Crystal record: Fr2Rb3KH6 (Cm)

Fr2Rb3KH6 was modelled from FrK2H3 (P-3m1; itself a constructed crystal) by replacing 75% of the K by Rb in an ordered pattern.

Method
We optimised the atoms and lattice with plane-wave r2SCAN in our DFT code, keeping the symmetry. We then ran the hybrid HSE06 (VASP) on the result. For comparison we relaxed it with PBEsol (our DFT code).

Computing times, on virtual CPUs of a shared AMD EPYC server
Method | k-points | One run
r2SCAN (our DFT code) | 6×6×6 | 3.9 min on 1 CPU
PBEsol (our DFT code) | 6×6×6 | 2.9 min on 1 CPU
r2SCAN+rVV10 (our DFT code) | 6×6×6 | 76 s on 2 CPUs
MGGAC (VASP) | 6×6×6 | not given
HSE06 (VASP) | 4×4×4 | not given
One run is the wall time to compute the 12-atom cell from scratch, at fixed geometry with those k-points, plus any analysis of its bands, orbitals and charges, which differs between methods.

Properties
Property | r2SCAN | HSE06 | PBEsol
Band gap (eV) | 2.74 | 3.30 | 2.11
Formation energy (eV/atom) | −0.232 | n/a | −0.160
Volume per atom (Å³) | 28.64 | n/a | 27.32
Mean static permittivity | 8.8 | n/a | 9.9
Bulk modulus (GPa) | n/a | n/a | 12
Harmonic-mean hole mass (m_e) | 0.82 | n/a | n/a

In r2SCAN the gap is direct in this ordered cell; the valence edge is mainly H s.

Stability
At 0 K, r2SCAN finds no imaginary vibration at the zone centre.

Structure
The crystal is monoclinic (Cm). Its primitive cell in POSCAR format:
Fr2Rb3KH6
1.0
-4.3159 0 0
0 7.481 0.0025
2.158 -3.7441 -10.6468
H Rb K Fr
6 3 1 2
Direct
0.7466 0.7532 0.4931
0.2484 0.2412 0.4968
0.5962 0.9219 0.1923
0.094 0.4353 0.188
0.4086 0.0715 0.8171
0.9063 0.5768 0.8126
0.8284 0.1601 0.6568
0.3277 0.6627 0.6554
0.6708 0.3375 0.3415
0.1709 0.8374 0.3418
0.0021 0.0012 0.0042
0.5001 0.5012 0.0002

Fr has 6 H at 3.17 to 3.22 Å; Rb has 6 H at 2.99 to 3.07 Å; K has 6 H at 2.93 to 2.95 Å.